Relaxed structures from a DFT study of an O vacancy in amorphous In-Zn oxide (In:Zn = 1:5)

They can include metastable forms and reference structures, such as a clean host or a free molecule. Learned potentials proposed many of the starting structures, and made any amorphous part.

A periodic cell (In12O77Zn60, charge +2), relaxed in r2SCAN:
149
Lattice="12.1805 0 0 0 12.1805 0 0 0 12.1805" pbc="T T T"
Zn 1.048 12.066 0.205
O 5.022 10.595 0.328
O 0.909 1.849 0.687
Zn 5.103 2.744 0.822
Zn 9.045 9.098 0.945
In 11.002 2.026 1.111
O 8.663 7.145 1.074
Zn 6.744 10.901 1.058
In 1.214 4.303 1.24
Zn 10.65 6.897 1.235
O 4.339 1.005 1.302
O 11.196 4.117 1.271
O 1.054 6.45 1.271
Zn 7.841 1.095 1.357
Zn 2.965 6.782 1.36
O 10.996 8.938 1.374
O 9.7 0.459 1.508
O 3.343 3.68 1.529
Zn 7.732 4.621 1.494
Zn 0.86 9.07 1.484
O 1.774 10.816 1.515
O 6.911 2.739 1.557
O 4.153 8.299 1.62
Zn 3.636 10.224 1.637
O 6.081 5.763 1.759
Zn 2.655 1.828 1.918
O 7.518 9.452 2.105
Zn 7.076 7.444 2.232
Zn 4.578 4.814 2.74
O 6.936 12.073 2.76
Zn 4.986 0.174 3.058
O 10.745 6.316 3.082
Zn 10.453 4.342 3.169
O 10.994 2.186 3.266
O 8.485 4.292 3.315
O 3.333 6.201 3.323
Zn 11.148 9.497 3.285
O 1.107 4.438 3.368
Zn 0.5 6.42 3.369
O 0.803 8.478 3.405
Zn 1.759 11.356 3.425
Zn 10.369 0.364 3.462
Zn 7.102 2.717 3.472
Zn 4.161 7.956 3.519
O 3.818 10.775 3.475
O 1.961 1.185 3.579
O 11.905 11.264 3.642
In 8.062 10.687 3.952
O 5.658 3.947 4.121
O 7.363 6.989 4.135
Zn 9.348 7.073 4.145
O 9.486 9.111 4.205
In 0.555 2.712 4.384
Zn 7.17 5.135 4.643
O 7.853 1.79 4.923
Zn 2.512 5.191 4.911
O 4.782 0.538 5.016
O 11.033 4.003 5.221
O 9.647 11.835 5.19
O 4.517 8.461 5.275
Zn 4.715 10.565 5.271
O 0.936 6.398 5.427
In 1.159 8.544 5.434
O 6.709 10.11 5.415
Zn 6.489 8.119 5.453
In 2.749 0.92 5.598
O 2.666 3.137 5.568
O 1.892 11.031 5.621
In 9.32 2.971 5.699
Zn 4.634 3.595 5.706
In 11.92 11.553 5.754
Zn 6.396 1.092 5.953
O 0.451 1.376 5.99
O 9.931 6.89 6.051
Zn 9.73 8.865 6.159
O 4.007 5.411 6.303
O 11.662 9.444 6.26
O 7.929 4.419 6.394
In 11.595 5.502 6.597
Zn 3.845 7.318 6.736
O 5.45 2.495 7.12
O 7.093 7.463 7.122
O 2.262 8.431 7.154
In 9.202 0.021 7.395
Zn 2.743 10.374 7.354
Zn 6.828 10.367 7.361
O 4.598 10.899 7.428
O 7.134 0.143 7.52
O 9.928 2.128 7.554
Zn 11.928 2.244 7.623
Zn 2.481 3.135 7.558
In 8.575 6.095 7.562
O 2.923 1.169 7.735
O 0.646 4.042 7.704
O 9.092 9.95 7.681
O 11.263 11.779 7.775
Zn 6.972 3.407 7.868
Zn 4.839 0.819 8.119
Zn 11.132 9.907 8.142
Zn 4.672 5.09 8.211
O 10.432 5.491 8.371
O 4.426 7.028 8.584
Zn 1.119 8.464 8.765
O 6.583 5.143 8.878
O 1.546 10.477 8.914
O 3.215 4.142 9.056
In 6.377 7.466 9.11
Zn 1.98 0.278 9.189
O 6.675 9.59 9.155
O 0.453 1.511 9.339
Zn 1.347 4.939 9.261
Zn 4.94 10.436 9.43
O 7.594 2.511 9.514
O 11.445 8.637 9.466
Zn 9.517 2.266 9.588
O 8.576 7.324 9.599
Zn 8.605 9.396 9.575
Zn 11.34 0.082 9.689
O 9.291 0.238 9.691
O 1.452 6.792 9.703
Zn 10.569 6.911 9.672
O 5.279 0.175 9.925
Zn 7.211 0.594 10.045
Zn 3.328 7.277 10.13
O 3.867 9.149 10.44
Zn 6.959 4.02 10.546
Zn 2.204 10.086 10.79
Zn 0.482 2.567 10.904
Zn 3.381 4.264 11.023
O 2.51 12.037 11.048
O 10.638 2.69 11.139
O 1.395 4.214 11.246
O 6.246 7.355 11.272
O 9.371 9.746 11.317
Zn 8.184 6.745 11.442
Zn 11.37 9.54 11.356
O 5.248 3.91 11.478
O 10.982 6.352 11.511
Zn 0.731 6.869 11.524
O 11.548 11.57 11.472
Zn 4.359 0.085 11.679
Zn 10.261 4.538 11.712
O 3.516 6.184 11.742
O 1.022 8.854 11.733
Zn 9.474 11.717 11.692
O 8.29 4.769 11.783
O 7.556 12.174 11.944
Zn 5.074 8.723 11.977
Zn 5.4 5.813 12.138

A periodic cell (In12O77Zn60, charge +2), relaxed in HSE06:
149
Lattice="12.1805 0 0 0 12.1805 0 0 0 12.1805" pbc="T T T"
Zn 1.047 12.059 0.206
O 5.023 10.586 0.342
O 0.9 1.839 0.691
Zn 5.106 2.74 0.835
Zn 9.058 9.1 0.939
In 11.01 2.029 1.114
O 8.671 7.154 1.059
Zn 6.743 10.902 1.064
In 1.207 4.3 1.238
Zn 10.651 6.904 1.233
O 4.337 1.005 1.302
O 11.2 4.106 1.266
O 1.057 6.434 1.266
Zn 7.846 1.084 1.365
Zn 2.964 6.771 1.358
O 11.001 8.94 1.388
O 9.714 0.477 1.503
O 3.336 3.687 1.532
Zn 7.713 4.61 1.492
Zn 0.845 9.088 1.481
O 1.775 10.816 1.527
O 6.911 2.726 1.573
O 4.131 8.296 1.627
Zn 3.638 10.222 1.656
O 6.077 5.77 1.758
Zn 2.658 1.835 1.919
O 7.535 9.459 2.103
Zn 7.106 7.44 2.234
Zn 4.581 4.821 2.751
O 6.946 12.064 2.77
Zn 4.993 0.177 3.065
O 10.749 6.306 3.074
Zn 10.454 4.333 3.169
O 11.007 2.189 3.257
O 8.487 4.302 3.308
O 3.316 6.189 3.33
Zn 11.156 9.508 3.295
O 1.093 4.414 3.36
Zn 0.502 6.404 3.353
O 0.807 8.47 3.418
Zn 1.767 11.368 3.436
Zn 10.376 0.375 3.468
Zn 7.111 2.74 3.487
Zn 4.133 7.942 3.526
O 3.831 10.781 3.485
O 1.971 1.197 3.587
O 11.908 11.272 3.659
In 8.059 10.676 3.95
O 5.663 3.964 4.134
O 7.38 6.993 4.135
Zn 9.368 7.078 4.148
O 9.488 9.117 4.198
In 0.552 2.698 4.374
Zn 7.186 5.141 4.646
O 7.866 1.818 4.938
Zn 2.502 5.175 4.923
O 4.787 0.557 5.019
O 11.019 3.989 5.23
O 9.631 11.826 5.175
O 4.534 8.448 5.269
Zn 4.727 10.561 5.273
O 0.913 6.369 5.43
In 1.109 8.489 5.44
O 6.72 10.102 5.41
Zn 6.499 8.113 5.453
In 2.764 0.936 5.597
O 2.674 3.135 5.575
O 1.9 11.087 5.623
In 9.314 2.983 5.732
Zn 4.639 3.599 5.716
In 11.94 11.566 5.755
Zn 6.408 1.099 5.954
O 0.439 1.39 5.981
O 9.951 6.904 6.051
Zn 9.737 8.885 6.144
O 11.669 9.462 6.248
O 3.993 5.409 6.314
O 7.944 4.437 6.412
In 11.587 5.477 6.595
Zn 3.848 7.323 6.732
O 5.46 2.494 7.125
O 7.095 7.445 7.124
O 2.245 8.428 7.121
Zn 2.727 10.373 7.324
In 9.21 0.018 7.383
Zn 6.837 10.373 7.357
O 4.589 10.893 7.418
O 7.156 0.137 7.505
In 8.595 6.119 7.545
O 9.925 2.121 7.557
Zn 11.927 2.243 7.621
Zn 2.474 3.134 7.564
O 2.92 1.17 7.732
O 0.639 4.046 7.712
O 9.101 9.952 7.679
O 11.26 11.784 7.76
Zn 6.964 3.425 7.881
Zn 4.83 0.82 8.122
Zn 11.127 9.913 8.127
Zn 4.652 5.105 8.219
O 10.431 5.509 8.353
O 4.431 7.045 8.579
Zn 1.124 8.463 8.757
O 6.557 5.14 8.892
O 1.555 10.471 8.903
O 3.208 4.142 9.065
In 6.381 7.45 9.104
O 6.672 9.568 9.137
Zn 1.974 0.275 9.189
O 0.453 1.513 9.339
Zn 1.355 4.941 9.27
O 11.447 8.639 9.445
Zn 4.945 10.424 9.409
O 7.587 2.512 9.522
Zn 9.503 2.26 9.591
O 8.573 7.316 9.594
Zn 8.594 9.385 9.573
Zn 11.332 0.1 9.682
O 9.294 0.239 9.684
O 1.459 6.798 9.701
Zn 10.566 6.916 9.673
O 5.278 0.163 9.921
Zn 7.204 0.6 10.057
Zn 3.336 7.278 10.129
O 3.867 9.152 10.44
Zn 6.948 4.015 10.551
Zn 2.205 10.085 10.78
Zn 0.469 2.562 10.913
Zn 3.38 4.263 11.033
O 2.505 12.03 11.048
O 10.632 2.686 11.143
O 1.394 4.202 11.255
O 6.238 7.352 11.262
Zn 11.372 9.549 11.329
O 9.374 9.749 11.311
Zn 8.169 6.736 11.439
O 5.245 3.905 11.492
O 10.984 6.347 11.505
Zn 0.729 6.877 11.522
O 11.554 11.567 11.457
Zn 4.353 0.063 11.68
Zn 10.255 4.535 11.72
O 3.518 6.186 11.74
O 1.016 8.859 11.729
Zn 9.477 11.72 11.681
O 8.284 4.766 11.786
O 7.56 12.174 11.949
Zn 5.054 8.717 11.98
Zn 5.397 5.812 12.138

A periodic cell (In12O77Zn60, charge +2), relaxed in r2SCAN:
149
Lattice="12.1805 0 0 0 12.1805 0 0 0 12.1805" pbc="T T T"
Zn 1.046 12.082 0.25
O 4.945 10.586 0.286
O 0.901 1.87 0.718
Zn 5.07 2.754 0.811
Zn 9.038 9.015 0.882
Zn 6.697 10.867 0.913
In 10.987 2.046 1.146
O 8.682 7.073 1.056
Zn 10.675 6.863 1.248
O 4.307 1.007 1.299
O 11.195 4.152 1.292
In 1.208 4.321 1.262
O 1.041 6.473 1.284
Zn 7.813 1.066 1.389
Zn 7.738 4.583 1.416
Zn 2.962 6.775 1.357
O 10.966 8.93 1.398
O 6.882 2.712 1.516
O 3.339 3.69 1.545
Zn 0.836 9.062 1.498
O 9.674 0.47 1.568
O 4.131 8.304 1.605
Zn 3.592 10.224 1.627
O 1.733 10.821 1.562
O 6.065 5.707 1.706
Zn 2.637 1.843 1.943
O 7.404 9.329 1.936
Zn 7.062 7.328 2.189
O 6.853 11.966 2.667
Zn 4.576 4.835 2.752
Zn 4.924 0.152 3.039
O 10.747 6.337 3.113
O 8.485 4.305 3.212
Zn 10.445 4.349 3.21
O 11.019 2.208 3.272
O 3.325 6.224 3.319
Zn 11.129 9.547 3.286
Zn 7.076 2.776 3.43
O 1.115 4.455 3.39
Zn 0.504 6.437 3.39
O 0.776 8.502 3.425
Zn 10.343 0.382 3.501
Zn 4.114 8.005 3.514
O 3.805 10.718 3.482
Zn 1.723 11.353 3.471
O 1.958 1.182 3.603
In 7.8 10.443 3.725
O 11.854 11.289 3.717
O 5.684 4.012 4.125
O 7.379 6.986 4.117
Zn 9.35 7.11 4.149
O 9.431 9.236 4.218
In 0.57 2.725 4.412
Zn 7.296 5.094 4.649
O 7.789 1.757 4.808
Zn 2.521 5.204 4.913
O 4.779 0.51 4.995
O 11.017 3.95 5.235
O 4.496 8.446 5.285
Zn 4.684 10.551 5.296
O 0.925 6.412 5.439
O 6.684 10.062 5.399
O 9.974 0.345 5.463
Zn 6.432 8.04 5.467
In 1.095 8.565 5.461
In 2.78 0.949 5.621
O 2.721 3.16 5.559
O 1.894 11.062 5.639
In 9.44 2.644 5.665
Zn 4.675 3.621 5.703
In 11.957 11.671 5.842
Zn 6.407 1.064 5.911
O 9.932 6.92 6.039
O 0.572 1.457 6.081
Zn 9.691 8.875 6.181
O 11.61 9.519 6.241
O 8.066 4.298 6.335
O 4.013 5.429 6.299
In 11.575 5.475 6.575
Zn 3.798 7.315 6.746
O 5.488 2.49 7.092
O 7.152 7.441 7.101
O 2.238 8.449 7.156
Zn 6.875 10.388 7.336
Zn 2.752 10.386 7.36
O 4.612 10.9 7.414
In 9.259 0.07 7.537
O 7.17 0.155 7.493
Zn 2.499 3.152 7.547
In 8.582 6.009 7.527
O 9.97 2.195 7.699
Zn 11.95 2.298 7.693
O 0.675 4.079 7.7
O 9.091 9.997 7.68
O 2.968 1.189 7.763
Zn 7.064 3.352 7.799
O 11.324 11.775 7.895
Zn 4.882 0.839 8.12
Zn 11.143 9.904 8.145
Zn 4.709 5.079 8.185
O 10.445 5.503 8.363
O 4.458 7.02 8.57
O 6.634 5.122 8.803
Zn 1.13 8.49 8.791
O 1.581 10.488 8.931
O 3.231 4.168 9.045
In 6.41 7.464 9.078
O 6.686 9.589 9.124
Zn 1.999 0.295 9.197
Zn 1.361 4.967 9.254
O 0.493 1.544 9.388
Zn 4.949 10.427 9.408
O 7.585 2.49 9.503
O 11.449 8.643 9.477
O 8.584 7.332 9.594
Zn 8.609 9.397 9.571
Zn 9.515 2.305 9.661
O 1.465 6.813 9.708
Zn 10.57 6.915 9.661
Zn 11.381 0.118 9.767
O 9.304 0.258 9.76
O 5.284 0.165 9.926
Zn 7.208 0.603 10.069
Zn 3.348 7.268 10.106
O 3.865 9.142 10.411
Zn 6.932 4.01 10.491
Zn 2.221 10.093 10.807
Zn 0.502 2.586 10.952
Zn 3.369 4.271 11.01
O 2.485 12.045 11.072
O 10.65 2.689 11.196
O 6.247 7.349 11.247
O 1.396 4.247 11.261
O 9.377 9.754 11.308
O 5.233 3.898 11.444
Zn 8.184 6.719 11.413
Zn 11.377 9.551 11.356
O 10.994 6.36 11.504
Zn 0.741 6.878 11.525
O 11.541 11.579 11.537
Zn 4.333 0.106 11.666
Zn 10.273 4.553 11.724
O 8.29 4.742 11.716
O 3.511 6.194 11.735
O 1.021 8.87 11.748
Zn 9.485 11.718 11.728
O 7.564 12.169 11.943
Zn 5.04 8.694 11.967
Zn 5.394 5.8 12.091

A periodic cell (In12O77Zn60, charge +2), relaxed in HSE06:
149
Lattice="12.1805 0 0 0 12.1805 0 0 0 12.1805" pbc="T T T"
O 4.943 10.578 0.296
Zn 1.043 12.072 0.253
O 0.895 1.859 0.72
Zn 5.074 2.748 0.825
Zn 9.049 9.009 0.871
Zn 6.693 10.871 0.909
O 8.693 7.075 1.041
In 10.996 2.053 1.143
Zn 10.68 6.866 1.247
O 4.306 1.004 1.3
O 11.202 4.146 1.282
In 1.203 4.321 1.261
O 1.043 6.461 1.279
Zn 7.82 1.05 1.398
Zn 7.72 4.561 1.414
Zn 2.961 6.765 1.357
O 10.967 8.931 1.412
O 6.882 2.692 1.538
O 3.333 3.696 1.546
Zn 0.821 9.075 1.495
O 9.691 0.494 1.566
O 4.109 8.302 1.612
Zn 3.594 10.224 1.645
O 1.733 10.818 1.577
O 6.062 5.705 1.705
Zn 2.641 1.848 1.941
O 7.406 9.32 1.915
Zn 7.089 7.309 2.185
O 6.866 11.944 2.677
Zn 4.578 4.84 2.764
Zn 4.933 0.15 3.047
O 10.75 6.326 3.108
O 8.486 4.313 3.208
Zn 10.447 4.34 3.207
O 11.039 2.225 3.257
O 3.311 6.214 3.325
Zn 11.133 9.562 3.292
Zn 7.084 2.795 3.448
O 1.106 4.436 3.383
Zn 0.506 6.424 3.379
O 0.774 8.498 3.44
Zn 10.363 0.41 3.51
Zn 4.083 7.995 3.522
O 3.82 10.719 3.493
Zn 1.73 11.363 3.484
O 1.967 1.194 3.608
In 7.768 10.393 3.705
O 11.852 11.301 3.73
O 5.689 4.026 4.138
O 7.394 6.993 4.115
Zn 9.368 7.114 4.15
O 9.425 9.25 4.207
In 0.569 2.718 4.404
Zn 7.308 5.1 4.651
O 7.804 1.78 4.825
Zn 2.513 5.192 4.925
O 4.782 0.525 4.998
O 11.007 3.938 5.243
O 4.51 8.432 5.281
Zn 4.694 10.549 5.304
O 0.9 6.387 5.442
O 6.692 10.049 5.395
O 9.992 0.374 5.477
Zn 6.436 8.029 5.473
In 1.04 8.515 5.467
In 2.79 0.965 5.619
O 2.73 3.161 5.564
O 1.895 11.117 5.639
In 9.438 2.651 5.694
Zn 4.68 3.624 5.712
In 11.967 11.694 5.843
Zn 6.418 1.069 5.912
O 9.945 6.933 6.038
O 0.574 1.478 6.075
Zn 9.693 8.893 6.165
O 11.611 9.538 6.227
O 4 5.427 6.312
O 8.076 4.315 6.351
In 11.567 5.45 6.574
Zn 3.796 7.322 6.745
O 5.497 2.487 7.097
O 7.152 7.42 7.106
O 2.216 8.448 7.123
Zn 2.728 10.389 7.33
Zn 6.898 10.392 7.332
O 4.597 10.896 7.405
O 7.196 0.149 7.479
In 9.272 0.078 7.535
In 8.597 6.025 7.513
Zn 2.493 3.153 7.552
O 9.973 2.198 7.708
Zn 11.953 2.299 7.694
O 0.67 4.086 7.707
O 9.099 10.002 7.677
O 2.962 1.191 7.76
Zn 7.055 3.37 7.81
O 11.328 11.784 7.889
Zn 4.869 0.841 8.122
Zn 11.139 9.914 8.129
Zn 4.692 5.095 8.195
O 10.443 5.523 8.344
O 4.463 7.036 8.567
O 6.615 5.12 8.817
Zn 1.135 8.489 8.784
O 1.589 10.483 8.922
O 3.227 4.168 9.054
In 6.413 7.45 9.076
O 6.685 9.568 9.107
Zn 1.993 0.293 9.197
Zn 1.372 4.969 9.261
O 0.496 1.548 9.393
Zn 4.953 10.415 9.384
O 7.579 2.489 9.509
O 11.45 8.648 9.454
O 8.58 7.324 9.591
Zn 8.601 9.384 9.567
Zn 9.504 2.303 9.665
O 1.472 6.819 9.706
Zn 10.566 6.923 9.659
Zn 11.376 0.137 9.764
O 9.308 0.262 9.753
O 5.282 0.154 9.921
Zn 7.202 0.607 10.075
Zn 3.355 7.27 10.105
O 3.866 9.144 10.41
Zn 6.922 4.003 10.494
Zn 2.224 10.092 10.797
Zn 0.495 2.583 10.963
Zn 3.368 4.271 11.02
O 2.479 12.039 11.074
O 10.647 2.686 11.199
O 6.239 7.343 11.239
O 1.396 4.239 11.271
Zn 11.379 9.559 11.329
O 9.378 9.755 11.301
Zn 8.17 6.703 11.41
O 5.231 3.89 11.457
O 10.996 6.358 11.495
Zn 0.74 6.885 11.521
O 11.545 11.575 11.524
Zn 4.324 0.085 11.665
Zn 10.271 4.552 11.727
O 8.286 4.733 11.719
O 3.513 6.196 11.735
O 1.015 8.874 11.744
Zn 9.489 11.72 11.717
O 7.571 12.169 11.945
Zn 5.02 8.686 11.971
Zn 5.39 5.796 12.092

A periodic cell (In12O77Zn60, charge +2), relaxed in r2SCAN:
149
Lattice="12.1805 0 0 0 12.1805 0 0 0 12.1805" pbc="T T T"
Zn 5.416 5.641 0.017
Zn 1.108 12.006 0.131
Zn 5.448 8.598 0.24
O 9.687 1.342 0.36
Zn 2.652 7.601 0.501
Zn 8.574 9.198 0.57
O 0.846 1.698 0.74
Zn 6.26 11.164 0.76
Zn 5.305 2.624 0.871
O 8.744 7.331 0.976
O 4.32 0.904 1.163
O 1.116 6.593 1.167
Zn 10.722 7.121 1.183
O 11.237 9.077 1.186
Zn 8.067 0.88 1.368
O 10.229 3.985 1.372
O 1.825 10.719 1.394
Zn 8.118 4.222 1.514
In 2.155 4.745 1.524
In 11.12 2.082 1.554
O 4.059 8.292 1.616
O 6.934 9.271 1.607
Zn 3.701 10.258 1.637
O 7.059 2.551 1.691
O 6.293 5.513 1.722
Zn 2.613 1.758 1.794
O 3.723 3.438 1.805
Zn 0.739 9.293 2.136
Zn 7.188 7.172 2.159
O 9.179 11.58 2.476
O 6.571 11.974 2.518
Zn 10.575 10.257 2.757
Zn 4.867 4.771 2.859
O 0.677 4.26 2.951
O 10.883 6.554 3.03
Zn 4.856 0.417 3.125
Zn 10.624 4.606 3.183
O 3.229 5.751 3.279
Zn 0.646 6.42 3.316
Zn 3.588 7.674 3.403
In 7.623 10.386 3.409
Zn 1.846 11.411 3.389
O 1.632 8.228 3.459
O 3.837 10.913 3.46
O 2.028 1.185 3.571
O 10.949 1.825 3.599
Zn 7.113 2.618 3.602
O 8.652 4.128 3.643
O 0.037 10.689 3.671
O 9.329 9.181 3.894
Zn 9.554 0.527 4.037
O 7.421 6.958 4.076
Zn 9.421 7.225 4.093
O 5.853 3.955 4.29
In 0.628 2.707 4.395
Zn 7.332 5.148 4.726
O 4.799 1.17 4.922
O 8.031 1.576 4.942
O 11.179 4.111 5.109
Zn 2.639 5.203 5.099
O 4.302 8.207 5.139
O 6.618 9.886 5.143
Zn 4.617 10.257 5.136
Zn 6.243 7.888 5.293
O 1.043 6.394 5.353
In 9.421 3.096 5.532
O 2.595 3.245 5.542
In 1.252 8.605 5.457
O 9.916 11.542 5.522
Zn 4.629 3.339 5.626
In 2.818 0.861 5.684
O 1.98 10.977 5.67
In 12.041 11.505 5.715
Zn 9.852 9.325 5.781
O 0.593 1.304 5.979
O 9.969 7.087 5.967
Zn 6.387 0.97 6.08
O 11.741 9.388 6.299
O 4.131 5.393 6.372
In 11.603 5.671 6.435
O 8.197 4.613 6.471
Zn 3.721 7.271 6.828
Zn 7.243 9.863 7.038
O 4.55 10.88 6.982
O 5.706 2.607 7.123
O 7.012 7.693 7.089
O 2.178 8.363 7.319
O 10.002 2.119 7.354
Zn 2.819 10.281 7.415
O 7.219 11.974 7.357
In 9.318 0.001 7.471
O 0.513 4.016 7.55
In 8.665 6.437 7.522
Zn 11.993 2.119 7.584
Zn 2.323 3.35 7.566
O 2.944 1.351 7.737
O 9.204 9.854 7.692
Zn 7.192 3.616 7.794
O 11.431 11.693 7.852
Zn 11.235 9.784 8.147
Zn 4.795 5.081 8.177
O 10.604 5.834 8.316
Zn 5.633 11.318 8.514
Zn 4.598 1.994 8.624
O 4.326 7.004 8.712
O 6.637 5.303 8.868
O 3.626 3.738 9.002
Zn 2.039 0.328 9.127
In 6.275 7.564 9.148
O 6.604 9.675 9.056
O 1.9 10.526 9.056
Zn 12.124 4.79 9.213
Zn 1.317 8.449 9.177
O 0.535 1.579 9.398
Zn 9.722 2.473 9.384
O 7.779 2.695 9.427
Zn 8.511 9.509 9.545
O 9.408 0.468 9.615
O 8.581 7.433 9.584
Zn 11.507 0.062 9.681
O 1.156 6.315 9.671
O 11.612 8.776 9.711
O 5.374 0.625 9.776
Zn 10.602 7.128 9.793
Zn 7.342 0.934 10.143
Zn 3.056 6.754 10.087
O 11.062 3.525 10.322
Zn 6.914 4.078 10.479
Zn 2.867 10.305 10.803
Zn 3.374 4.092 10.892
O 2.604 0.062 11.018
O 2.421 8.48 10.955
Zn 0.559 2.566 11.069
O 9.309 9.963 11.232
O 6.221 7.278 11.297
O 5.26 3.73 11.448
Zn 8.171 6.679 11.4
O 11.671 11.49 11.403
Zn 4.454 0.311 11.476
Zn 0.653 5.956 11.521
Zn 11.318 9.598 11.475
Zn 9.535 11.922 11.529
O 10.912 6.333 11.556
O 1.567 4.109 11.678
Zn 10.127 4.486 11.692
O 8.19 4.78 11.746
O 7.408 0.005 11.828
O 3.536 5.941 11.84
O 4.671 10.408 12.054

A periodic cell (In12O77Zn60, charge +2), relaxed in HSE06:
149
Lattice="12.1805 0 0 0 12.1805 0 0 0 12.1805" pbc="T T T"
Zn 5.415 5.648 0.009
Zn 1.101 11.997 0.132
Zn 5.455 8.604 0.242
O 9.681 1.325 0.36
Zn 2.674 7.579 0.485
Zn 8.593 9.182 0.567
O 0.835 1.693 0.733
Zn 6.27 11.158 0.753
Zn 5.304 2.626 0.892
O 8.747 7.32 0.96
O 4.32 0.911 1.164
O 1.143 6.576 1.173
Zn 10.722 7.129 1.181
O 11.228 9.087 1.191
Zn 8.056 0.879 1.362
O 10.229 3.958 1.373
O 1.818 10.722 1.411
In 11.113 2.06 1.531
Zn 8.122 4.199 1.5
In 2.136 4.728 1.543
O 4.059 8.286 1.613
O 6.95 9.276 1.594
Zn 3.686 10.247 1.632
O 7.057 2.547 1.717
O 6.279 5.52 1.72
Zn 2.612 1.754 1.792
O 3.709 3.447 1.805
Zn 7.207 7.154 2.156
Zn 0.724 9.316 2.163
O 9.171 11.6 2.503
O 6.568 11.96 2.511
Zn 10.577 10.291 2.765
Zn 4.858 4.777 2.86
O 0.68 4.251 2.972
O 10.881 6.531 3.017
Zn 4.858 0.394 3.133
Zn 10.615 4.583 3.185
O 3.214 5.748 3.282
Zn 0.64 6.409 3.303
Zn 3.569 7.673 3.403
In 7.624 10.387 3.388
Zn 1.866 11.406 3.422
O 1.61 8.228 3.485
O 3.849 10.892 3.459
O 2.028 1.19 3.568
O 10.973 1.811 3.558
Zn 7.117 2.645 3.624
O 8.654 4.123 3.665
O 0.039 10.7 3.684
O 9.332 9.197 3.886
Zn 9.563 0.555 4.054
O 7.454 6.962 4.069
Zn 9.454 7.248 4.101
O 5.849 3.98 4.3
In 0.607 2.682 4.377
Zn 7.341 5.161 4.729
O 4.808 1.151 4.933
O 8.043 1.599 4.961
O 11.161 4.075 5.117
Zn 2.623 5.185 5.094
O 4.343 8.183 5.119
O 6.651 9.893 5.125
Zn 4.636 10.239 5.131
O 1.017 6.364 5.349
Zn 6.286 7.905 5.282
O 2.603 3.227 5.542
In 1.19 8.537 5.469
O 9.943 11.57 5.535
In 9.393 3.121 5.576
In 2.817 0.912 5.667
Zn 4.64 3.374 5.651
O 2.003 11.052 5.671
In 12.068 11.517 5.729
Zn 9.849 9.417 5.756
O 0.578 1.32 5.971
O 10.02 7.07 5.957
Zn 6.394 0.986 6.099
O 11.741 9.412 6.288
O 4.085 5.381 6.396
In 11.6 5.626 6.429
O 8.197 4.648 6.497
Zn 3.742 7.291 6.809
Zn 7.208 9.879 7.048
O 4.607 10.752 7.006
O 5.713 2.624 7.132
O 7.029 7.677 7.089
O 2.163 8.357 7.284
O 9.991 2.123 7.365
Zn 2.82 10.276 7.368
O 7.225 11.983 7.379
In 9.318 0.009 7.475
O 0.514 4.01 7.548
In 8.711 6.485 7.494
Zn 11.982 2.119 7.579
Zn 2.322 3.337 7.566
O 2.954 1.335 7.726
O 9.193 9.859 7.673
Zn 7.171 3.666 7.821
O 11.425 11.697 7.854
Zn 11.208 9.79 8.136
Zn 4.741 5.096 8.206
O 10.617 5.837 8.3
Zn 5.628 11.299 8.537
Zn 4.594 1.996 8.618
O 4.324 7.038 8.697
O 6.575 5.296 8.908
O 3.605 3.725 9.02
O 1.936 10.521 9.03
Zn 2.036 0.323 9.12
In 6.279 7.544 9.136
O 6.608 9.648 9.063
Zn 12.127 4.79 9.206
Zn 1.315 8.478 9.168
O 0.538 1.58 9.395
Zn 9.709 2.482 9.39
O 7.771 2.702 9.431
Zn 8.508 9.484 9.533
O 9.408 0.474 9.608
O 8.596 7.412 9.565
Zn 11.494 0.084 9.682
O 1.148 6.316 9.673
O 11.607 8.784 9.695
O 5.36 0.618 9.774
Zn 10.628 7.118 9.79
Zn 7.328 0.936 10.13
Zn 3.048 6.778 10.065
O 11.065 3.528 10.325
Zn 6.907 4.066 10.496
Zn 2.876 10.297 10.784
Zn 3.38 4.091 10.913
O 2.591 0.047 11.015
O 2.403 8.482 10.955
Zn 0.56 2.57 11.068
O 9.301 9.955 11.221
O 6.228 7.286 11.288
Zn 8.165 6.667 11.387
O 11.666 11.492 11.396
Zn 4.434 0.302 11.478
O 5.261 3.725 11.471
Zn 0.672 5.952 11.526
Zn 11.307 9.609 11.467
Zn 9.516 11.917 11.512
O 10.93 6.331 11.556
O 1.572 4.105 11.7
Zn 10.138 4.495 11.702
O 8.197 4.774 11.744
O 7.401 0.011 11.82
O 3.547 5.95 11.793
O 4.673 10.411 12.057
